Relaxed structures: amorphous Si39Al32B29 oxide

A learned potential made each cell by melting and quenching, and DFT then relaxed it at 0 K.

A cell of the glass, with its volume free (Al12B10O61Si14), relaxed in r2SCAN+rVV10:
97
Lattice="10.6349 0 0 0 10.6349 0 0 0 10.6349" pbc="T T T"
O 9.69 3.228 0.088
O 7.51 6.469 0.155
O 5.675 9.529 0.316
O 8.45 9.594 0.361
Si 3.273 1.313 0.635
Al 8.143 2.539 0.605
O 5.724 4.568 0.651
O 2.316 6.529 1.029
O 10.304 6.564 1.306
O 4.569 0.85 1.528
Al 8.604 6.507 1.51
O 1.062 4.311 1.565
O 2.198 1.923 1.685
Si 1.024 5.916 1.836
Si 5.394 10.137 1.816
Si 8.364 9.64 1.931
O 3.609 4.047 1.998
Si 4.999 4.792 2.114
O 7.874 2.688 2.276
Si 2.172 3.404 2.308
O 4.924 6.355 2.372
O 6.913 10.29 2.434
O 8.21 8.045 2.457
O 1.456 9.627 2.507
O 9.686 10.242 2.633
O 8.16 5.34 2.722
O 4.425 9.112 2.723
B 0.392 10.313 2.982
Si 7.482 3.959 3.159
O 5.881 4.077 3.267
O 1.273 6.034 3.475
Al 5.016 7.584 3.538
Al 2.82 9.887 3.606
O 1.928 3.498 3.901
B 7.851 7.847 3.857
O 0.757 0.555 4.014
O 3.837 0.544 4.114
O 6.589 7.799 4.198
Si 1.22 4.801 4.585
O 10.281 4.337 4.675
O 8.921 7.816 4.679
O 7.999 3.729 4.759
O 4.01 7.34 4.901
O 6.179 1.695 5.003
O 2.295 9.013 5.143
B 9.08 4.609 5.163
Si 4.722 1.094 5.317
O 9.232 1.433 5.294
Si 0.096 0.945 5.438
Al 7.707 2.12 5.594
B 3.086 7.949 5.598
O 1.802 5.127 6.02
O 8.718 5.576 6.008
O 3.795 2.172 6.104
O 1.078 2.028 6.169
Si 9.104 7.145 6.154
O 0.019 10.166 6.306
O 5.014 10.479 6.355
O 10.584 7.445 6.601
Al 1.129 8.713 6.669
O 2.636 7.581 6.866
Si 2.473 1.889 7.006
O 4.372 5.172 7.174
O 7.958 7.651 7.184
Al 2.748 5.799 7.294
O 7.85 2.314 7.389
O 2.496 0.435 7.641
B 5.111 10.458 7.697
B 9.215 2.398 7.908
B 5.236 4.7 8.03
Al 10.136 10.262 8.048
B 7.713 8.559 8.123
O 9.906 1.318 8.234
O 2.716 2.975 8.241
O 9.608 3.663 8.313
O 0.913 9.26 8.436
O 4.331 9.562 8.396
O 8.494 9.684 8.383
O 6.002 0.571 8.451
O 5.154 3.276 8.476
O 6.193 5.404 8.695
Al 6.69 2.22 8.856
B 3.837 2.878 8.998
O 2.519 5.849 9.045
O 6.624 8.561 8.954
Al 2.535 9.877 8.981
B 9.093 3.637 9.594
O 7.661 3.572 9.74
Al 4.935 8.513 9.69
O 3.082 8.35 9.925
Al 7.207 10.157 9.867
Si 3.005 6.772 10.243
O 7.348 1.264 10.305
O 3.924 2.441 10.258
Si 6.182 5.756 10.282
O 4.794 6.773 10.271
O 2.582 0.199 10.414

A cell of the glass, with its volume free (Al11B11O61Si14), relaxed in r2SCAN+rVV10:
97
Lattice="10.8444 0 0 0 10.8444 0 0 0 10.8444" pbc="T T T"
Al 1.146 5.4 0.006
O 7.783 8.146 0.028
Si 9.772 2.968 0.07
O 8.198 3.397 0.148
O 3.566 1.291 0.216
B 9.336 10.23 0.198
O 4.601 3.41 0.499
Si 7.523 4.704 0.795
O 3.648 9.401 1.032
Al 2.869 0.226 1.295
O 8.703 5.681 1.32
O 10.316 2.355 1.412
O 8.805 10.159 1.443
O 1.635 4.738 1.509
Al 7.591 8.887 1.573
O 1.226 0.339 1.699
Si 4.989 3.92 1.973
O 6.549 4.281 1.998
O 5.92 9.416 2.03
B 4.676 9.746 2.002
O 4.138 5.232 2.347
O 0.715 8.987 2.357
B 0.554 10.325 2.484
Si 2.554 5.306 2.672
Si 8.874 6.435 2.772
O 2.262 6.905 2.819
O 8.047 7.78 2.846
O 3.94 10.735 2.788
O 10.477 6.659 3.046
Al 10.626 1.936 3.076
O 4.727 2.812 3.125
Si 0.884 7.625 3.173
O 10.764 0.036 3.613
O 1.353 2.405 3.67
O 8.404 5.328 3.827
O 9.406 2.779 3.985
O 2.265 4.559 4.085
Al 3.657 0.317 4.496
B 4.535 2.878 4.473
B 1.48 3.481 4.478
Si 8.705 4.006 4.706
O 1.151 8.201 4.725
O 4.036 1.855 5.131
Al 0.531 9.99 5.098
O 7.188 3.583 5.178
O 4.89 4.069 5.196
O 2.147 10.666 5.346
B 6.226 4.447 5.489
O 4.516 9.933 5.454
O 0.813 3.566 5.664
O 3.35 6.611 5.698
B 5.847 9.624 5.88
O 9.418 4.613 6.02
Si 1.931 7.278 6.009
O 6.094 8.345 6.094
O 6.167 5.627 6.172
O 6.706 10.674 6.164
O 0.761 6.215 6.294
O 10.243 9.668 6.303
Si 0.102 4.743 6.515
Al 4.143 5.262 6.452
O 8.775 7.378 6.658
Al 3.113 9.894 6.681
Al 7.058 7.104 6.805
O 2.203 8.483 7.033
O 2.862 4.202 7.079
Si 9.491 8.665 7.326
Si 7.356 10.795 7.674
O 3.794 10.841 7.909
O 8.394 1.182 7.958
O 8.205 9.448 7.976
O 0.006 4.514 8.112
O 4.583 5.232 8.339
O 6.619 7.03 8.526
O 10.555 8.258 8.512
O 6.082 0.193 8.637
Si 3.213 4.263 8.636
B 4.828 10.492 8.7
B 10.073 4.937 9.128
O 9.062 5.782 9.15
B 9.026 1.139 9.183
O 3.633 2.833 9.279
O 9.911 2.121 9.539
Al 5.359 6.261 9.516
O 2.287 5.07 9.627
O 4.69 9.447 9.572
Al 7.874 6.86 9.799
O 2.061 8.864 9.919
Si 0.46 8.405 9.96
O 8.725 0.179 10.091
O 10.542 4.38 10.415
O 4.166 7.119 10.444
Si 3.593 8.599 10.365
O 6.675 5.574 10.54
B 3.916 2.494 10.567
O 0.489 6.998 10.74
O 10.527 9.602 10.713

A cell of the glass, with its volume free (Al11B11O61Si14), relaxed in r2SCAN+rVV10:
97
Lattice="10.7673 0 0 0 10.7673 0 0 0 10.7673" pbc="T T T"
B 4.629 7.401 0.029
Al 0.587 8.215 0.022
O 1.817 6.963 0.11
Al 1.644 0.571 0.382
O 2.294 4.634 0.364
O 9.883 7.2 0.527
B 1.689 5.78 0.673
O 0.796 9.829 0.72
O 5.202 4.36 0.901
O 6.029 1.726 1.071
O 1.05 2.099 1.111
O 7.39 7.837 1.084
Si 6.549 0.247 1.167
Si 9.944 5.416 1.321
O 4.479 7.375 1.403
O 5.391 9.917 1.589
O 9.576 3.82 1.836
Al 5.228 2.988 1.904
O 0.809 5.679 1.912
O 2.247 0.35 2.318
O 7.615 0.153 2.415
O 3.59 2.656 2.363
O 8.75 5.899 2.391
O 10.224 0.411 2.516
Si 2.157 2.023 2.461
Al 10.426 2.306 2.531
B 3.804 7.654 2.508
O 0.987 8.157 2.472
Al 0.851 9.933 2.555
Al 8.014 7.548 2.682
B 4.748 10.011 2.757
O 2.997 6.707 3.088
Si 1.379 6.767 3.105
O 9.167 8.837 3.056
Al 8.282 4.036 3.196
O 3.852 8.948 3.191
Si 8.919 10.412 3.16
O 6.43 3.395 3.274
O 1.096 2.551 3.537
O 4.987 0.301 3.57
O 9.05 2.465 3.696
O 6.868 7.584 3.972
O 0.733 6.186 4.424
O 1.014 9.783 4.386
B 4.301 0.874 4.645
O 8.206 4.886 4.725
Al 2.719 9.479 4.769
O 9.126 10.727 4.81
O 4.569 2.183 4.921
Si 5.983 2.936 4.853
Al 8.756 1.688 5.242
O 3.4 0.172 5.318
B 6.867 7.822 5.298
O 7.09 1.996 5.508
Al 10.419 9.569 5.534
O 5.805 4.347 5.665
O 2.916 8.116 5.739
O 10.089 7.871 5.827
O 6.902 9.093 5.826
Si 7.139 5.223 5.856
Si 0.245 6.563 5.934
O 6.86 6.763 6.205
O 9.661 2.53 6.459
O 10.351 5.2 6.501
B 2.6 7.462 6.879
Si 9.529 3.976 7.034
O 1.486 6.684 6.953
O 0.089 10.32 7.004
B 6.653 9.44 7.135
O 7.957 4.607 7.214
O 5.589 8.917 7.776
O 7.498 10.3 7.793
O 3.362 7.541 8.003
O 3.343 10.163 8.307
Si 4.201 8.796 8.554
Si 0.145 10.189 8.583
O 9.615 3.929 8.738
Al 7.797 4.653 9.009
O 1.262 3.924 9.093
O 0.433 8.706 9.125
B 2.761 0.184 9.236
O 1.333 0.441 9.204
O 9.561 0.054 9.284
O 3.679 4.082 9.344
O 6.246 4.056 9.251
Si 8.112 10.101 9.292
B 0.008 4.234 9.52
O 8.33 8.499 9.46
B 2.434 4.206 9.821
O 8.067 5.955 10.032
Si 5.038 4.675 10.123
O 4.981 6.317 10.051
O 4.405 8.583 10.146
O 3.247 0.628 10.402
O 7.221 10.622 10.517
O 10.51 4.926 10.623
Si 8.329 7.407 10.637

A cell of the glass, with its volume free (Al11B11O61Si14), relaxed in r2SCAN+rVV10:
97
Lattice="10.8426 0 0 0 10.8426 0 0 0 10.8426" pbc="T T T"
Si 6.68 2.834 0.289
O 9.382 5.425 0.328
O 7.8 1.714 0.385
O 1.573 9.352 0.368
Al 0.672 7.872 0.69
O 8.372 9.719 0.734
O 1.664 6.381 0.76
O 1.062 2.737 1.06
O 4.576 9.757 1.267
Al 7.918 0.38 1.461
O 3.209 1.472 1.472
O 6.367 3.879 1.519
B 1.023 9.891 1.469
O 3.871 4.838 1.56
Si 2.774 5.991 1.935
Al 9.273 4.905 1.955
O 1.061 0.224 2.101
O 0.093 8.934 2.074
Si 1.708 1.735 2.2
O 8.937 3.22 2.165
O 6.483 0.39 2.373
O 3.494 7.328 2.38
Si 5.141 4.313 2.458
O 8.114 6.036 2.537
Si 5.353 10.145 2.663
O 9.179 0.595 2.765
Si 9.455 2.166 3.206
O 10.543 5.129 3.163
O 5.895 8.725 3.169
O 0.229 2.244 3.348
O 2.058 5.374 3.27
O 5.634 5.746 3.311
Al 10.018 9.887 3.397
O 4.828 3.2 3.542
Al 4.825 7.453 3.467
O 4.346 0.025 3.698
B 0.857 4.995 3.75
O 2.404 2.041 3.762
Si 7.251 5.802 3.827
O 8.715 8.845 3.857
Al 4.142 1.698 4.011
O 7.447 4.319 4.454
B 8.652 7.787 4.65
O 9.019 2.568 4.745
O 0.136 10.36 4.723
Al 1.042 2.499 4.889
O 7.531 6.996 4.865
B 8.529 3.813 5.107
O 1.003 4.334 5.085
O 4.415 7.507 5.118
O 9.843 7.414 5.365
O 4.037 1.562 5.854
O 9.121 4.549 6.103
O 2.36 6.873 6.121
B 3.809 6.956 6.117
B 3.322 0.61 6.273
Al 0.731 10.54 6.293
O 0.736 1.701 6.406
B 10.149 8.187 6.411
Al 1.576 5.261 6.498
O 2.509 10.546 6.603
O 0.633 8.548 6.747
O 4.469 6.387 7.189
O 9.166 8.748 7.177
O 2.787 4.352 7.327
B 1.559 7.559 7.28
O 7.044 4.361 7.627
O 10.248 10.821 7.551
Si 8.689 4.33 7.665
O 0.875 6.317 7.778
Al 10.548 1.736 7.94
B 9.309 9.874 7.947
O 9.308 2.907 8.026
Si 3.871 5.206 8.143
O 2.414 8.193 8.23
O 9.163 5.609 8.556
B 6.366 4.184 8.793
O 5.015 4.405 8.883
O 8.549 10.072 9.024
B 3.223 7.627 9.145
O 3.044 6.172 9.304
O 0.477 1.679 9.465
Al 1.201 5.917 9.609
O 0.893 4.273 9.733
O 7.069 3.807 9.883
O 3.919 0.117 9.968
O 2.856 2.554 9.964
Si 9.226 6.42 9.955
O 10.755 7.198 10.044
O 8.128 7.602 9.994
O 4.034 8.237 9.988
O 6.219 9.508 10.015
Si 7.795 9.194 10.184
Si 1.271 2.812 10.266
Si 4.684 9.64 10.531
Si 3.8 1.539 10.785
O 5.273 2.132 10.815
